Relaxed point defects in LaBi11W4Te4O42 (P1)

Each is one defect in a periodic cell, named by the atoms that it adds and removes. Nearby atoms may have rearranged, and its site needn't be the most stable one. Unless it was free, the lattice is the bulk crystal's, which may come from another functional.

One O vacancy (Bi44La4O167Te16W16), relaxed in r2SCAN+U:
247
Lattice="-0.0069 0.3848 10.7574 -10.7524 -0.5666 -16.1296 -2.6727 -28.6874 0.0363" pbc="T T T"
O -12.355 -20.638 -15.164
O -12.392 -28.895 -14.489
O -11.84 -17.45 -14.397
Bi -10.667 -3.502 -13.406
Te -10.794 -8.759 -13.302
O -10.362 -10.576 -13.154
Bi -10.842 -14.197 -13.141
O -11.824 -20.539 -12.473
O -12.053 -24.932 -12.323
O -9.401 -4.644 -12.023
O -9.421 -12.876 -11.914
O -11.765 -28.967 -11.769
O -9.591 -8.307 -11.666
W -10.714 -20.723 -11.099
Bi -10.663 -26.155 -10.981
O -11.124 -22.537 -10.744
O -10.432 -18.909 -10.737
O -11.098 -15.248 -10.725
La -8.037 -3.05 -10.739
Bi -10.664 -11.521 -10.647
Te -8.044 -8.687 -10.585
O -10.5 -2.242 -10.619
O -8.413 -10.54 -10.471
Bi -10.767 -5.805 -10.516
W -10.733 -17.023 -10.389
O -12.359 -20.446 -9.784
O -7.033 -0.705 -9.718
O -9.434 -24.866 -9.634
O -12.12 -24.835 -9.635
O -9.195 -16.764 -9.484
O -9.616 -20.974 -9.308
O -9.392 -4.487 -9.31
O -6.663 -4.494 -9.323
O -9.405 -12.796 -9.227
O -12.397 -28.705 -9.112
O -11.845 -17.25 -9.02
O -9.099 -8.304 -8.958
Bi -10.846 -23.477 -8.485
W -8.083 -20.635 -8.412
Bi -8.128 -26.053 -8.283
O -10.435 -27.158 -8.131
O -7.679 -22.448 -8.055
O -8.378 -18.819 -8.058
Te -8.081 -0.304 -8.096
O -7.702 -15.167 -8.03
Bi -8.14 -11.456 -7.963
O -11.082 -6.782 -8.021
Bi -10.657 -3.239 -8.036
O -8.346 -2.16 -8.034
Te -10.744 -8.62 -7.913
Bi -7.944 -5.734 -7.913
Bi -10.849 -14.011 -7.77
O -10.389 -10.468 -7.788
W -8.084 -16.938 -7.699
O -11.828 -20.349 -7.095
O -6.501 -0.672 -6.96
O -9.367 -24.767 -6.943
O -12.057 -24.74 -6.944
O -9.618 -16.67 -6.795
O -6.98 -8.99 -6.827
O -9.399 -4.416 -6.654
O -9.188 -20.876 -6.618
O -6.67 -4.4 -6.643
O -9.409 -12.71 -6.535
O -6.733 -12.742 -6.543
O -11.773 -28.748 -6.396
O -6.971 -17.174 -6.331
O -9.697 -8.236 -6.302
Bi -7.946 -23.384 -5.792
W -10.717 -20.532 -5.721
Bi -10.667 -25.96 -5.602
O -8.351 -27.057 -5.521
O -7.66 -6.681 -5.462
O -5.743 -22.352 -5.369
O -11.128 -22.346 -5.365
O -10.434 -18.719 -5.364
Te -5.384 -0.203 -5.407
O -11.103 -15.06 -5.337
O -5.735 -15.068 -5.344
Bi -5.298 -11.363 -5.26
Bi -10.666 -11.346 -5.279
Bi -10.746 -5.609 -5.328
La -8.035 -2.861 -5.328
O -10.497 -2.047 -5.255
O -5.09 -2.047 -5.258
Te -8.045 -8.506 -5.236
Bi -5.409 -5.638 -5.212
Bi -7.986 -13.921 -5.077
O -8.397 -10.358 -5.088
W -10.736 -16.833 -5.009
W -5.356 -16.839 -5.011
O -6.98 -20.262 -4.409
O -9.437 -24.675 -4.254
O -6.74 -24.652 -4.259
O -12.121 -24.644 -4.257
O -7.04 -0.502 -4.346
O -9.197 -16.578 -4.106
O -6.42 -8.848 -4.139
O -9.62 -20.782 -3.929
O -9.397 -4.354 -3.934
O -6.688 -4.322 -3.936
O -4.01 -4.31 -3.946
O -9.408 -12.596 -3.84
O -6.718 -12.635 -3.85
O -4.039 -12.637 -3.835
O -7.021 -28.506 -3.738
O -9.094 -8.037 -3.696
O -6.465 -17.07 -3.641
O -3.746 -8.082 -3.607
Bi -10.849 -23.285 -3.105
Bi -5.468 -23.292 -3.109
W -8.087 -20.443 -3.033
Bi -8.13 -25.86 -2.904
O -5.057 -26.958 -2.76
O -10.44 -26.971 -2.74
O -7.684 -22.257 -2.676
O -8.379 -18.627 -2.68
O -5.705 -6.584 -2.663
Bi -5.272 -3.068 -2.655
O -8.345 -1.974 -2.668
O -2.963 -1.958 -2.655
Te -8.083 -0.118 -2.717
Te -2.704 -0.103 -2.722
O -7.722 -14.971 -2.648
Bi -2.789 -11.257 -2.579
Bi -8.155 -11.244 -2.582
Te -5.373 -8.419 -2.536
Bi -7.956 -5.53 -2.514
Bi -2.642 -5.528 -2.528
Bi -5.475 -13.843 -2.387
O -5.025 -10.269 -2.408
W -8.091 -16.745 -2.321
O -6.45 -20.164 -1.719
O -9.37 -24.577 -1.564
O -6.68 -24.556 -1.568
O -3.988 -24.579 -1.569
O -6.506 -0.49 -1.574
O -1.121 -0.466 -1.588
O -9.625 -16.484 -1.417
O -4.239 -16.478 -1.415
O -6.973 -8.75 -1.432
O -6.673 -4.216 -1.261
O -4.003 -4.21 -1.271
O -1.292 -4.23 -1.265
O -9.191 -20.681 -1.239
O -3.809 -20.685 -1.242
O -6.752 -12.548 -1.17
O -4.058 -12.543 -1.153
O -6.402 -28.528 -1.03
O -6.975 -16.98 -0.954
O -4.315 -8.006 -0.936
Bi -7.95 -23.193 -0.412
Bi -2.567 -23.193 -0.415
W -5.339 -20.346 -0.345
Bi -5.285 -25.773 -0.226
O -8.363 -26.866 -0.134
O -2.963 -26.866 -0.138
O -5.747 -22.16 0.011
O -5.056 -18.53 0.011
O -5.745 -14.878 0.042
O -2.316 -6.542 0.034
La -2.63 -2.676 0.046
Te -5.386 -0.011 -0.024
Bi -5.3 -11.178 0.102
Te -2.687 -8.371 0.127
O -7.631 -6.473 0.108
Bi -5.403 -5.444 0.146
O -5.079 -1.852 0.129
O -3.105 -10.213 0.185
Bi -7.994 -13.73 0.298
Bi -2.603 -13.735 0.294
W -5.361 -16.648 0.369
O -6.983 -20.068 0.97
O -1.671 -0.303 1.023
O -6.744 -24.459 1.119
O -4.057 -24.484 1.12
O -1.157 -8.835 1.212
O -3.824 -16.379 1.273
O -6.442 -8.708 1.264
O -4.242 -20.59 1.447
O -6.722 -12.456 1.53
O -4.036 -12.439 1.529
O -1.331 -12.437 1.517
O -1.287 -4.201 1.453
O -3.997 -4.126 1.466
O -7.02 -28.307 1.643
O -6.468 -16.888 1.739
O -3.748 -7.99 1.757
Bi -5.471 -23.099 2.27
W -2.708 -20.251 2.342
Bi -2.753 -25.672 2.471
O -5.054 -26.771 2.626
O -2.304 -22.065 2.698
O -3 -18.434 2.696
O -2.326 -14.778 2.728
O -5.681 -6.418 2.714
Bi -5.31 -2.864 2.721
O -2.966 -1.774 2.714
Te -2.704 0.083 2.656
Bi -2.775 -11.075 2.784
Te -5.365 -8.257 2.845
Bi -2.708 -5.299 2.85
Bi -5.472 -13.646 2.992
O -5.027 -10.106 2.984
W -2.708 -16.552 3.054
O -6.454 -19.97 3.66
O -6.682 -24.363 3.811
O -3.991 -24.387 3.81
O -1.125 -0.29 3.792
O -4.242 -16.286 3.962
O -1.683 -8.748 4.027
O -3.813 -20.491 4.136
O -1.302 -4.084 4.11
O -4.016 -4.047 4.086
O -4.037 -12.324 4.23
O -1.36 -12.33 4.206
O -6.399 -28.356 4.352
O -1.595 -16.789 4.423
O -4.338 -7.873 4.472
Bi -2.571 -23.002 4.963
W -5.343 -20.153 5.034
O -2.963 -26.678 5.229
Bi -5.289 -25.581 5.152
Te -0.014 0.174 5.348
O -5.06 -18.337 5.393
O -2.325 -6.345 5.378
La -2.644 -2.476 5.404
Te -2.701 -8.168 5.548
Bi -2.61 -13.53 5.678
O -3.111 -9.996 5.807
O -1.675 -0.108 6.404
O -4.061 -24.292 6.498
O -1.053 -8.487 6.627
O -3.826 -16.186 6.652
O -4.246 -20.398 6.826
O -1.321 -3.926 6.83
O -1.337 -12.242 6.898
W -2.712 -20.06 7.721
Bi -2.756 -25.478 7.85
O -2.308 -21.873 8.077
O -3.003 -18.241 8.075
O -2.333 -14.585 8.109
W -2.713 -16.359 8.433
O -1.627 -8.407 9.275
O -1.355 -12.164 9.595
O -1.598 -16.597 9.801
Te -0.015 0.37 10.729
